Relaxed point defects in RhTaO4 (P2/c)

Each is one defect in a periodic cell, named by the atoms that it adds and removes. Nearby atoms may have rearranged, and its site needn't be the most stable one. Unless it was free, the lattice is the bulk crystal's, which may come from another functional.

Ta in place of one O atom (O63Rh16Ta17, charge +1), loosely relaxed in r2SCAN:
96
Lattice="9.2407 -5.7001 0.0691 -9.2407 -5.7001 -0.0691 -0.0395 -5.7001 -10.1314" pbc="T T T"
Rh -2.358 -14.295 -10.143
Rh 2.236 -14.297 -10.077
Ta -4.557 -11.5 -10.095
Ta -0.066 -11.437 -10.118
Ta 9.178 -11.396 -10.057
Rh -2.346 -8.562 -10.142
O 5.549 -9.959 -9.367
O -3.627 -9.926 -9.377
O 0.975 -9.934 -9.368
O 0.918 -15.599 -9.281
O 5.769 -12.754 -9.259
O 1.255 -6.993 -9.302
O 1.181 -12.763 -9.204
O -3.316 -12.738 -9.237
O -1.192 -5.796 -8.583
O -5.713 -11.356 -8.479
O 3.529 -11.415 -8.453
O -1.111 -11.324 -8.46
O -1.303 -14.132 -8.389
O -1.253 -8.474 -8.393
O 3.333 -8.467 -8.403
O -5.979 -8.531 -8.348
Ta -2.411 -7.065 -7.704
Ta 2.355 -12.677 -7.63
Rh -4.644 -9.837 -7.617
Rh -0.002 -9.816 -7.615
Rh 4.551 -9.846 -7.609
Ta 2.271 -7.056 -7.625
Rh -0.096 -15.481 -7.506
Ta -2.308 -12.776 -7.462
O 5.587 -8.366 -6.862
O -3.517 -8.403 -6.796
O -3.469 -11.292 -6.747
O 5.695 -11.333 -6.693
O 1.274 -11.2 -6.744
O 1.157 -8.379 -6.745
O 1.03 -5.658 -6.722
O -0.768 -12.515 -6.15
O 3.372 -12.636 -5.95
O -1.353 -7.027 -5.963
O 3.335 -6.937 -5.962
O -5.699 -9.842 -5.88
O -1.077 -9.789 -5.854
O 3.635 -9.876 -5.784
O -1.245 -4.334 -5.833
Ta -0.1 -14.17 -5.348
Ta -4.681 -11.325 -5.158
Rh 6.551 -8.581 -5.161
Rh -6.867 -8.424 -5.203
Ta 0.112 -11.021 -5.112
Rh -2.405 -8.523 -5.08
Rh 2.391 -8.508 -5.057
Ta -0.018 -5.933 -5.094
Ta -4.633 -5.692 -5.084
O 1.01 -12.783 -4.304
O -3.669 -7.213 -4.303
O 1.065 -7.213 -4.266
O 5.517 -7.132 -4.294
O 1.114 -4.277 -4.32
O -3.391 -10.092 -4.227
O 1.394 -9.99 -4.154
O -3.462 -4.567 -4.015
O -1.162 -2.961 -3.551
O -1.025 -11.403 -3.502
O -1.171 -8.657 -3.391
O -5.769 -5.807 -3.403
O 3.451 -5.773 -3.417
O -1.056 -5.74 -3.397
O 3.451 -8.702 -3.318
O -5.727 -8.728 -3.189
Ta -2.277 -10.015 -2.599
Ta 2.296 -4.317 -2.56
Rh -4.599 -7.278 -2.503
Rh 0.013 -7.276 -2.497
Rh 4.583 -7.277 -2.509
Ta -2.313 -4.361 -2.526
Rh -0.014 -1.533 -2.526
Ta 2.406 -10.077 -2.377
O -3.392 -8.68 -1.758
O 1.135 -2.984 -1.751
O 1.093 -11.449 -1.682
O 1.197 -8.696 -1.702
O 5.893 -8.615 -1.732
O 5.741 -5.773 -1.697
O -3.469 -5.754 -1.647
O 1.094 -5.769 -1.638
O -1.282 -10.128 -0.91
O -1.258 -4.402 -0.855
O -1.028 -7.223 -0.753
O 3.274 -4.464 -0.842
O -5.837 -4.424 -0.825
O -1.024 -1.498 -0.775
O -5.616 -7.216 -0.744
O 3.564 -7.243 -0.707
Ta 4.625 -5.727 -0.117
Rh 2.282 -2.873 -0.011

Ta in place of one O atom (O63Rh16Ta17, charge +3), loosely relaxed in r2SCAN:
96
Lattice="9.2407 -5.7001 0.0691 -9.2407 -5.7001 -0.0691 -0.0395 -5.7001 -10.1314" pbc="T T T"
Rh -2.355 -14.281 -10.142
Rh 2.229 -14.275 -10.106
O -3.642 -9.924 -9.417
O 0.937 -15.59 -9.302
O -3.392 -12.715 -9.334
O 0.975 -9.947 -9.34
O 5.573 -9.945 -9.338
O 1.254 -6.987 -9.285
O 5.784 -12.765 -9.25
O 1.211 -12.738 -9.229
O -1.167 -5.77 -8.568
O -5.713 -11.354 -8.494
O -1.133 -11.328 -8.48
O -1.257 -14.104 -8.371
O 3.506 -11.377 -8.4
O -5.963 -8.533 -8.372
O -1.225 -8.466 -8.407
O 3.363 -8.45 -8.375
Ta -2.392 -12.709 -7.717
Ta -2.374 -7.062 -7.707
Ta 2.359 -12.725 -7.613
Rh -4.62 -9.836 -7.633
Rh -0.04 -9.845 -7.609
Rh 4.59 -9.822 -7.569
Ta 2.256 -7.073 -7.609
Rh -0.05 -15.441 -7.536
O -3.503 -8.393 -6.81
O 1.147 -8.418 -6.759
O 5.692 -8.354 -6.766
O 1.026 -11.437 -6.713
O -3.465 -11.311 -6.727
O 5.747 -11.307 -6.698
O 1.015 -5.656 -6.712
O 3.421 -12.595 -5.978
O -1.352 -7.035 -5.951
O -1.176 -12.772 -5.936
O -5.629 -9.846 -5.885
O -1.145 -9.822 -5.859
O 3.325 -6.957 -5.936
O 3.602 -9.877 -5.794
O -1.164 -4.28 -5.837
Ta 0.139 -14.262 -5.352
Rh -6.73 -8.403 -5.175
Ta -4.668 -11.364 -5.137
Ta -0.039 -11.101 -5.081
Rh -2.428 -8.514 -5.069
Rh 2.355 -8.535 -5.067
Ta -0.017 -5.974 -5.077
Ta 4.659 -11.333 -5.047
Rh 6.736 -8.513 -5.032
O 1.033 -12.78 -4.307
O 1.051 -7.251 -4.259
O -3.65 -7.149 -4.278
O 1.19 -4.297 -4.321
O -3.404 -10.089 -4.209
O 1.298 -10.038 -4.212
O 5.572 -7.138 -4.246
O 5.862 -10.049 -4.121
O -1.104 -2.998 -3.552
O -1.077 -11.448 -3.444
O -1.205 -8.674 -3.379
O -5.709 -5.764 -3.429
O 3.455 -5.777 -3.406
O -1.08 -5.733 -3.413
O 3.437 -8.69 -3.323
O -5.69 -8.734 -3.187
Ta -2.322 -10.019 -2.567
Ta 2.347 -10.066 -2.487
Rh -4.6 -7.26 -2.501
Rh -0.017 -7.288 -2.503
Rh 4.586 -7.272 -2.497
Ta -2.304 -4.375 -2.487
Ta 2.349 -4.322 -2.509
Rh -0.007 -1.551 -2.518
O 5.9 -8.609 -1.751
O 1.09 -11.462 -1.689
O -3.409 -8.669 -1.726
O 1.173 -8.699 -1.717
O 1.093 -5.78 -1.669
O 5.701 -5.763 -1.653
O -3.503 -5.711 -1.717
O 1.161 -2.987 -1.745
O -1.293 -10.116 -0.89
O -5.901 -4.398 -0.893
O -1.227 -4.387 -0.881
O -5.658 -7.204 -0.754
O 3.28 -4.459 -0.802
O -1.015 -1.499 -0.777
O -1.038 -7.208 -0.75
O 3.568 -7.221 -0.712
Ta -4.66 -5.703 -0.037
Ta 0.042 -5.744 -0.023
Ta 4.627 -5.729 -0.036
Rh -2.295 -2.865 -0.023
Rh 2.285 -2.871 0.018
Ta 9.226 -5.692 0.067

Ta in place of one O atom (O63Rh16Ta17, charge +5), loosely relaxed in r2SCAN:
96
Lattice="9.2407 -5.7001 0.0691 -9.2407 -5.7001 -0.0691 -0.0395 -5.7001 -10.1314" pbc="T T T"
Rh 2.239 -14.247 -10.079
Ta -4.746 -11.387 -10.092
O -3.639 -9.91 -9.434
O 0.992 -9.933 -9.352
O 0.954 -15.595 -9.295
O -3.403 -12.713 -9.324
O 5.83 -12.721 -9.275
O 5.582 -9.93 -9.343
O 1.258 -6.983 -9.273
O 1.186 -12.734 -9.201
O -5.754 -11.32 -8.456
O -1.128 -11.317 -8.474
O 3.556 -11.281 -8.467
O -1.115 -5.666 -8.476
O -1.228 -14.11 -8.368
O -5.952 -8.453 -8.355
O -1.227 -8.44 -8.416
O 3.374 -8.413 -8.381
Ta -2.374 -12.706 -7.735
Ta 2.428 -12.548 -7.708
Ta -2.371 -7.038 -7.715
Rh -4.626 -9.802 -7.636
Rh -0.033 -9.827 -7.622
Rh 4.615 -9.775 -7.581
Ta 2.24 -7.079 -7.581
Rh -0.003 -15.471 -7.536
O -3.494 -8.372 -6.812
O 5.711 -8.344 -6.753
O 1.056 -11.402 -6.729
O -3.477 -11.31 -6.743
O 5.72 -11.308 -6.712
O 1.144 -8.422 -6.741
O 1.021 -5.649 -6.675
O 3.351 -12.669 -5.967
O -1.352 -7.055 -5.957
O -1.17 -12.792 -5.926
O -5.645 -9.891 -5.916
O -1.134 -9.832 -5.867
O 3.332 -6.975 -5.921
O 3.602 -9.896 -5.816
O -1.167 -4.314 -5.844
Ta 0.004 -14.278 -5.171
Rh -6.788 -8.516 -5.203
Ta -4.649 -11.388 -5.134
Ta 4.62 -11.377 -5.071
Ta -0.024 -11.104 -5.094
Rh 2.367 -8.557 -5.06
Rh -2.423 -8.526 -5.078
Ta -0.03 -6.026 -5.05
Rh 6.694 -8.544 -5.024
O 1.034 -12.823 -4.293
O -3.665 -7.178 -4.31
O 1.162 -4.316 -4.279
O -3.406 -10.094 -4.214
O 1.306 -10.057 -4.202
O 1.078 -7.27 -4.246
O 5.568 -7.168 -4.237
O 5.84 -10.094 -4.127
O -1.055 -11.45 -3.451
O -1.154 -3.027 -3.489
O -1.17 -8.664 -3.398
O -5.724 -5.782 -3.44
O -1.09 -5.75 -3.401
O 3.473 -5.757 -3.392
O -5.772 -8.689 -3.341
O 3.451 -8.701 -3.319
Ta -2.279 -9.997 -2.597
Rh -4.646 -7.297 -2.556
Ta 2.359 -10.063 -2.48
Rh 0.004 -7.29 -2.497
Rh 4.59 -7.283 -2.493
Ta -2.392 -4.469 -2.458
Ta 2.326 -4.347 -2.482
Rh -0.009 -1.554 -2.49
O -3.409 -8.677 -1.752
O 1.086 -11.465 -1.674
O 1.193 -8.698 -1.701
O 5.877 -8.649 -1.742
O -3.56 -5.785 -1.699
O 1.108 -5.778 -1.661
O 5.768 -5.793 -1.712
O 1.171 -2.982 -1.734
O -1.297 -10.115 -0.886
O -5.912 -4.385 -0.871
O -1.25 -4.399 -0.884
O 3.34 -4.405 -0.852
O -5.649 -7.181 -0.796
O -1.029 -7.201 -0.751
O 3.576 -7.193 -0.691
O -1.015 -1.489 -0.746
Ta 4.712 -5.705 -0.135
Ta -0.001 -11.384 -0.007
Rh -2.312 -8.572 -0.019
Ta 0.014 -5.719 -0.023
Rh -2.294 -2.863 -0.031
Rh 2.305 -2.849 0.014

Ta in place of one O atom (O63Rh16Ta17, charge -1), loosely relaxed in r2SCAN:
96
Lattice="9.2407 -5.7001 0.0691 -9.2407 -5.7001 -0.0691 -0.0395 -5.7001 -10.1314" pbc="T T T"
Ta -4.683 -11.408 -10.153
Rh 2.282 -8.535 -10.104
Ta 0.048 -11.468 -9.987
Ta 4.64 -11.436 -10.044
Ta 9.159 -11.39 -10.023
O -3.634 -9.908 -9.512
O 0.976 -15.602 -9.429
O 1.025 -9.909 -9.366
O 5.627 -9.902 -9.368
O -3.378 -12.688 -9.319
O 1.316 -12.719 -9.196
O 5.908 -12.703 -9.242
O 1.188 -7.026 -9.237
O -5.854 -11.461 -8.588
O -5.944 -8.445 -8.511
O -1.274 -14.154 -8.431
O -1.143 -11.374 -8.445
O 3.505 -11.391 -8.413
O -1.301 -8.502 -8.398
O 3.354 -8.449 -8.355
O -1.145 -5.72 -8.442
Rh -4.803 -9.912 -7.845
Rh -0.049 -15.549 -7.642
Ta -2.387 -12.792 -7.609
Rh -0.022 -9.864 -7.597
Rh 4.586 -9.849 -7.6
Ta -2.316 -7.135 -7.517
Ta 2.193 -7.084 -7.544
Ta 2.356 -12.742 -7.388
O -3.867 -8.387 -7.076
O 1.033 -14.083 -6.88
O -3.638 -11.354 -6.823
O 1.079 -8.429 -6.759
O 1.162 -11.351 -6.669
O 5.748 -11.314 -6.713
O 5.744 -8.433 -6.731
O 1.09 -5.609 -6.698
O -1.301 -12.639 -5.991
O -5.727 -9.936 -5.962
O -1.16 -6.904 -5.998
O -1.036 -9.868 -5.852
O 3.406 -9.914 -5.888
O 3.31 -6.991 -5.898
O -0.972 -4.193 -5.846
Ta -4.716 -8.202 -5.352
Rh -7.188 -8.57 -5.265
Ta -0.052 -11.354 -5.07
Ta 4.653 -11.059 -5.084
Rh -2.09 -8.385 -5.068
Rh 2.231 -8.534 -5.041
Rh 6.988 -8.543 -5.032
Ta 4.642 -5.815 -5.012
Ta 0.005 -5.653 -4.954
O 0.945 -12.868 -4.359
O -3.45 -10.014 -4.302
O 1.009 -7.172 -4.271
O 5.686 -7.206 -4.299
O -3.507 -7.057 -4.28
O 1.211 -10.104 -4.171
O -3.217 -4.385 -4.196
O 1.175 -4.472 -3.994
O -5.776 -8.666 -3.59
O -5.705 -5.728 -3.508
O -1.187 -11.488 -3.439
O 3.44 -8.706 -3.369
O 3.502 -5.715 -3.394
O -1.164 -3.007 -3.357
O -1.144 -5.793 -3.35
O -1.054 -8.748 -3.106
Ta -2.312 -10.012 -2.572
Rh -4.633 -7.227 -2.566
Rh -0.012 -1.569 -2.558
Ta 2.3 -10.065 -2.515
Rh 0.045 -7.258 -2.473
Rh 4.605 -7.262 -2.527
Ta 2.306 -4.363 -2.425
Ta -2.254 -4.339 -2.422
O -3.456 -8.656 -1.787
O 1.236 -8.651 -1.751
O 1.277 -2.893 -1.77
O 1.06 -11.452 -1.673
O 5.808 -8.642 -1.725
O -3.541 -5.749 -1.71
O 5.674 -5.753 -1.64
O 1.137 -5.73 -1.609
O -5.895 -4.411 -0.932
O -1.348 -10.161 -0.836
O -5.656 -7.179 -0.828
O 3.627 -7.173 -0.77
O -1.199 -4.422 -0.821
O 3.393 -4.377 -0.805
O -0.986 -1.498 -0.79
O -0.95 -7.191 -0.727
Rh -2.311 -8.545 -0.047
Rh 2.315 -8.541 -0.014
Rh -2.297 -2.849 -0.049

Ta in place of one O atom (O63Rh16Ta17, charge +2, atomic moments summing to 1 μB), loosely relaxed in r2SCAN:
96
Lattice="9.2407 -5.7001 0.0691 -9.2407 -5.7001 -0.0691 -0.0395 -5.7001 -10.1314" pbc="T T T"
Rh -2.357 -14.291 -10.134
Rh 2.228 -14.288 -10.088
O -3.644 -9.926 -9.392
O 0.925 -15.601 -9.288
O 5.772 -12.764 -9.258
O -3.355 -12.708 -9.307
O 5.555 -9.953 -9.343
O 0.971 -9.947 -9.347
O 1.246 -6.993 -9.292
O 1.192 -12.749 -9.219
O -1.172 -5.786 -8.572
O -5.698 -11.36 -8.484
O -1.117 -11.322 -8.485
O -1.269 -14.129 -8.354
O 3.521 -11.396 -8.419
O -5.967 -8.539 -8.355
O -1.237 -8.475 -8.402
O 3.35 -8.463 -8.385
Ta -2.363 -12.727 -7.652
Ta -2.384 -7.065 -7.723
Ta 2.358 -12.705 -7.631
Rh -4.627 -9.836 -7.618
Rh -0.021 -9.832 -7.61
Rh 4.571 -9.83 -7.583
Ta 2.265 -7.061 -7.632
Rh -0.06 -15.467 -7.514
O -3.506 -8.392 -6.796
O 1.157 -8.398 -6.75
O 5.635 -8.335 -6.83
O -3.446 -11.295 -6.716
O 1.147 -11.323 -6.73
O 5.734 -11.317 -6.702
O 1.034 -5.661 -6.713
O -0.997 -12.642 -6.038
O 3.392 -12.618 -5.965
O -1.358 -7.034 -5.957
O -5.669 -9.838 -5.877
O -1.117 -9.8 -5.854
O 3.326 -6.95 -5.946
O 3.615 -9.875 -5.778
O -1.201 -4.305 -5.829
Ta 0.029 -14.224 -5.345
Ta -4.684 -11.346 -5.166
Rh -6.803 -8.411 -5.183
Ta 4.643 -11.369 -5.056
Ta 0.022 -11.072 -5.112
Rh -2.422 -8.517 -5.069
Rh 2.368 -8.523 -5.06
Rh 6.642 -8.521 -5.076
Ta -0.023 -5.96 -5.093
O 1.022 -12.778 -4.301
O -3.67 -7.186 -4.279
O 1.053 -7.232 -4.258
O 5.536 -7.117 -4.251
O 1.159 -4.286 -4.317
O -3.411 -10.083 -4.212
O 1.334 -10.018 -4.186
O -3.418 -4.497 -4.1
O -1.05 -11.424 -3.467
O -1.119 -2.977 -3.54
O -1.186 -8.661 -3.376
O -5.734 -5.791 -3.414
O 3.459 -5.771 -3.406
O -1.054 -5.738 -3.403
O 3.448 -8.689 -3.317
O -5.703 -8.726 -3.183
Ta -2.302 -10.018 -2.6
Ta 2.381 -10.076 -2.463
Rh -4.597 -7.268 -2.493
Rh 0.004 -7.286 -2.494
Rh 4.582 -7.267 -2.493
Ta -2.307 -4.36 -2.529
Ta 2.329 -4.319 -2.544
Rh -0.005 -1.542 -2.516
O 1.098 -11.454 -1.679
O -3.394 -8.677 -1.728
O 1.189 -8.705 -1.706
O 5.898 -8.612 -1.74
O 1.109 -5.778 -1.658
O 5.725 -5.766 -1.67
O -3.477 -5.729 -1.682
O 1.152 -2.988 -1.742
O -1.301 -10.124 -0.895
O -5.882 -4.408 -0.867
O -1.246 -4.399 -0.874
O 3.275 -4.461 -0.821
O -1.022 -1.503 -0.771
O -5.647 -7.214 -0.739
O -1.033 -7.225 -0.742
O 3.559 -7.232 -0.698
Ta 4.622 -5.726 -0.083
Ta -0.024 -11.389 -0.016
Ta -4.608 -5.733 -0.038
Ta 0.01 -5.738 -0.03
Rh -2.302 -2.87 -0.018
Rh 2.279 -2.876 0.009

Ta in place of one O atom (O63Rh16Ta17, charge +4, atomic moments summing to 1 μB), loosely relaxed in r2SCAN:
96
Lattice="9.2407 -5.7001 0.0691 -9.2407 -5.7001 -0.0691 -0.0395 -5.7001 -10.1314" pbc="T T T"
Rh 2.23 -14.258 -10.089
Ta -4.733 -11.39 -10.114
O -3.639 -9.913 -9.425
O 0.943 -15.6 -9.297
O -3.402 -12.713 -9.331
O 5.803 -12.74 -9.265
O 0.985 -9.941 -9.344
O 5.575 -9.938 -9.34
O 1.253 -6.985 -9.279
O 1.191 -12.737 -9.205
O -5.745 -11.333 -8.469
O -1.128 -11.323 -8.478
O -1.145 -5.716 -8.523
O -1.239 -14.11 -8.369
O 3.545 -11.315 -8.435
O -5.956 -8.484 -8.362
O -1.227 -8.453 -8.409
O 3.372 -8.428 -8.374
Ta -2.378 -12.706 -7.735
Ta 2.412 -12.608 -7.676
Ta -2.375 -7.048 -7.717
Rh -4.627 -9.818 -7.634
Rh -0.037 -9.838 -7.615
Rh 4.611 -9.791 -7.572
Ta 2.238 -7.083 -7.595
Rh -0.023 -15.467 -7.538
O -3.501 -8.382 -6.81
O 5.707 -8.343 -6.756
O 1.046 -11.416 -6.724
O -3.471 -11.311 -6.74
O 5.734 -11.308 -6.703
O 1.144 -8.426 -6.745
O 1.012 -5.659 -6.687
O 3.378 -12.632 -5.966
O -1.353 -7.048 -5.956
O -1.172 -12.782 -5.933
O -5.645 -9.871 -5.904
O -1.14 -9.831 -5.865
O 3.326 -6.97 -5.93
O 3.609 -9.887 -5.804
O -1.171 -4.305 -5.844
Ta 0.055 -14.273 -5.25
Rh -6.782 -8.469 -5.202
Ta -4.663 -11.377 -5.146
Ta 4.64 -11.365 -5.056
Ta -0.028 -11.104 -5.091
Rh -2.425 -8.522 -5.077
Rh 2.365 -8.55 -5.062
Ta -0.029 -6.01 -5.054
Rh 6.71 -8.527 -5.026
O 1.028 -12.808 -4.297
O 1.069 -7.266 -4.25
O -3.65 -7.162 -4.293
O 1.17 -4.313 -4.296
O -3.407 -10.094 -4.216
O 1.304 -10.051 -4.205
O 5.567 -7.152 -4.24
O 5.849 -10.071 -4.122
O -1.127 -3.014 -3.521
O -1.061 -11.449 -3.45
O -1.178 -8.666 -3.394
O -5.716 -5.771 -3.43
O 3.468 -5.769 -3.401
O -1.087 -5.743 -3.401
O -5.73 -8.709 -3.261
O 3.447 -8.695 -3.318
Ta -2.295 -10.002 -2.597
Ta 2.359 -10.068 -2.486
Rh -4.615 -7.277 -2.522
Rh -0.001 -7.289 -2.497
Rh 4.587 -7.276 -2.495
Ta -2.359 -4.427 -2.467
Ta 2.347 -4.323 -2.506
Rh -0.008 -1.555 -2.5
O 1.09 -11.464 -1.68
O -3.404 -8.677 -1.74
O 1.185 -8.701 -1.707
O 5.889 -8.627 -1.743
O 1.109 -5.781 -1.662
O 5.748 -5.782 -1.693
O -3.534 -5.742 -1.699
O 1.164 -2.988 -1.734
O -1.297 -10.114 -0.892
O -5.911 -4.387 -0.877
O -1.238 -4.39 -0.88
O -5.648 -7.189 -0.775
O 3.313 -4.431 -0.828
O -1.019 -1.495 -0.758
O -1.033 -7.204 -0.75
O 3.567 -7.205 -0.696
Ta 4.68 -5.712 -0.111
Ta -0.013 -11.388 -0.015
Rh -2.313 -8.577 -0.016
Ta 0.03 -5.724 -0.033
Rh -2.296 -2.863 -0.024
Rh 2.297 -2.859 0.017

Ta in place of one Rh atom (O64Rh15Ta17, charge +2), loosely relaxed in r2SCAN:
96
Lattice="9.2407 -5.7001 0.0691 -9.2407 -5.7001 -0.0691 -0.0395 -5.7001 -10.1314" pbc="T T T"
Ta -4.676 -11.423 -10.152
Ta -0.061 -11.401 -10.108
Rh -2.379 -8.57 -10.128
Rh 2.27 -8.553 -10.104
O -3.662 -9.92 -9.393
O 0.979 -9.921 -9.372
O 0.944 -15.622 -9.296
O -3.366 -12.712 -9.297
O 5.58 -9.913 -9.347
O 1.25 -6.983 -9.264
O 1.23 -12.718 -9.245
O 5.864 -12.676 -9.229
O -5.761 -11.318 -8.487
O -5.847 -8.414 -8.457
O -1.054 -5.597 -8.452
O -1.277 -14.162 -8.395
O -1.138 -11.367 -8.44
O 3.531 -11.302 -8.441
O -1.214 -8.428 -8.414
O 3.39 -8.399 -8.372
Ta 2.389 -12.655 -7.656
Ta -0.031 -15.397 -7.598
Rh -4.663 -9.802 -7.63
Rh -0.03 -9.841 -7.598
Rh 4.603 -9.802 -7.567
Ta -2.33 -7.051 -7.641
Ta 2.269 -7.051 -7.561
Ta -2.45 -12.653 -7.548
O 1.217 -14.161 -6.803
O 1.08 -11.367 -6.757
O -3.59 -11.302 -6.756
O -3.451 -8.398 -6.824
O 1.153 -8.427 -6.782
O 5.702 -11.318 -6.71
O 5.789 -8.414 -6.74
O 0.993 -5.597 -6.744
O -1.293 -12.718 -5.955
O -5.938 -7.012 -5.972
O -1.313 -6.982 -5.935
O 3.315 -6.976 -5.901
O -1.005 -4.221 -5.902
O -5.639 -9.912 -5.849
O -1.042 -9.92 -5.824
O 3.601 -9.919 -5.803
Ta -0.001 -11.402 -5.096
Rh -6.941 -8.558 -5.094
Rh -2.331 -8.552 -5.092
Rh 2.319 -8.57 -5.069
Ta -4.628 -5.724 -5.119
Rh 6.907 -8.557 -4.998
Ta -0.024 -5.786 -4.971
Ta 4.551 -5.691 -4.932
O 0.982 -12.905 -4.292
O -3.623 -7.202 -4.34
O 1.036 -7.223 -4.322
O 5.634 -7.199 -4.28
O -3.349 -10.116 -4.227
O 1.293 -10.126 -4.22
O -3.347 -4.423 -4.223
O 1.246 -4.424 -4.192
O -1.086 -11.461 -3.421
O -5.836 -8.681 -3.367
O -1.16 -8.67 -3.379
O -5.712 -5.767 -3.444
O -1.135 -5.773 -3.373
O 3.452 -8.675 -3.336
O 3.47 -5.772 -3.332
O -1.212 -2.989 -3.336
Ta -2.264 -10.008 -2.58
Rh -4.63 -7.283 -2.568
Ta 2.34 -10.035 -2.546
Rh 0.004 -7.275 -2.526
Rh 4.61 -7.272 -2.499
Ta -2.362 -4.333 -2.523
Ta 2.244 -4.306 -2.488
Rh -0.025 -1.575 -2.54
O -3.424 -8.68 -1.77
O 1.114 -11.473 -1.693
O 1.191 -8.689 -1.73
O 5.769 -8.674 -1.661
O -3.549 -5.767 -1.692
O 5.751 -5.772 -1.666
O 1.14 -2.969 -1.688
O 1.067 -5.762 -1.645
O -1.269 -10.124 -0.873
O -5.916 -4.422 -0.912
O -5.641 -7.202 -0.794
O -1.005 -7.206 -0.774
O -1.315 -4.426 -0.846
O 3.328 -4.415 -0.839
O 3.585 -7.199 -0.716
O -1.057 -1.524 -0.743
Ta 4.667 -5.69 -0.068
Ta 0.001 -0.084 -0.096
Rh -2.322 -8.558 -0.042
Rh 2.312 -8.557 0.001
